Relaxed crystal structures

Sr10O(PO4)6 (P3), relaxed in r2SCAN:
{"group": "P3", "cell": {"a": 9.744, "c": 7.264}, "sites": [["Sr", "1a", 0, 0, 0], ["Sr", "1a", 0, 0, 0.4913], ["Sr", "1b", "1/3", "2/3", 0.0292], ["Sr", "1b", "1/3", "2/3", 0.5213], ["Sr", "3d", 0.4107, 0.3492, 0.7672], ["Sr", "3d", 0.4299, 0.1086, 0.2547], ["P", "3d", 0.027, 0.3039, 0.7613], ["P", "3d", 0.0727, 0.7083, 0.2644], ["O", "1c", "2/3", "1/3", 0.164], ["O", "3d", 0.038, 0.611, 0.0851], ["O", "3d", 0.0954, 0.8799, 0.7281], ["O", "3d", 0.1448, 0.4837, 0.7727], ["O", "3d", 0.1833, 0.1831, 0.254], ["O", "3d", 0.1952, 0.4496, 0.2867], ["O", "3d", 0.3054, 0.0687, 0.94], ["O", "3d", 0.3649, 0.0951, 0.6074], ["O", "3d", 0.4063, 0.4075, 0.4288]]}

Ba2P2O7 (Pnma), relaxed in r2SCAN:
{"group": "Pnma", "cell": {"a": 9.314, "b": 5.622, "c": 13.87}, "sites": [["Ba", "4c", 0.1389, 0.25, 0.0826], ["Ba", "4c", 0.1582, 0.25, 0.7545], ["P", "4c", 0.0472, 0.25, 0.3147], ["P", "4c", 0.2814, 0.25, 0.4569], ["O", "4c", 0.1173, 0.25, 0.4213], ["O", "4c", 0.2736, 0.25, 0.5666], ["O", "4c", 0.3865, 0.25, 0.1687], ["O", "8d", 0.0963, 0.0258, 0.2623], ["O", "8d", 0.1443, 0.5266, 0.919]]}

Si2BP (I-42d), relaxed in r2SCANh:
{"group": "I-42d", "cell": {"a": 4.959, "c": 9.844}, "sites": [["Si", "8d", 0.2012, 0.25, 0.125], ["B", "4a", 0, 0, 0], ["P", "4b", 0, 0, 0.5]]}

SrCa4(PO4)3F (P21/m), relaxed in r2SCAN:
{"group": "P2_1/m", "cell": {"a": 9.463, "b": 6.919, "c": 9.441, "beta": 119.7}, "sites": [["Sr", "2e", 0.2357, 0.25, 0.0167], ["Ca", "2e", 0.7408, 0.25, 0.7436], ["Ca", "2e", 0.9956, 0.25, 0.2502], ["Ca", "4f", 0.6672, 0.0013, 0.3267], ["P", "2e", 0.41, 0.75, 0.0369], ["P", "2e", 0.6311, 0.75, 0.6018], ["P", "2e", 0.9725, 0.75, 0.3722], ["O", "4f", 0.3604, 0.5709, 0.0984], ["O", "4f", 0.7436, 0.5724, 0.6687], ["O", "4f", 0.9218, 0.5695, 0.2622], ["O", "2e", 0.5976, 0.75, 0.1219], ["O", "2e", 0.5463, 0.75, 0.4138], ["O", "2e", 0.8746, 0.75, 0.4639], ["O", "2e", 0.6698, 0.25, 0.1503], ["O", "2e", 0.4969, 0.25, 0.3431], ["O", "2e", 0.8434, 0.25, 0.5073], ["F", "2e", -0.032, 0.25, -0.0042]]}
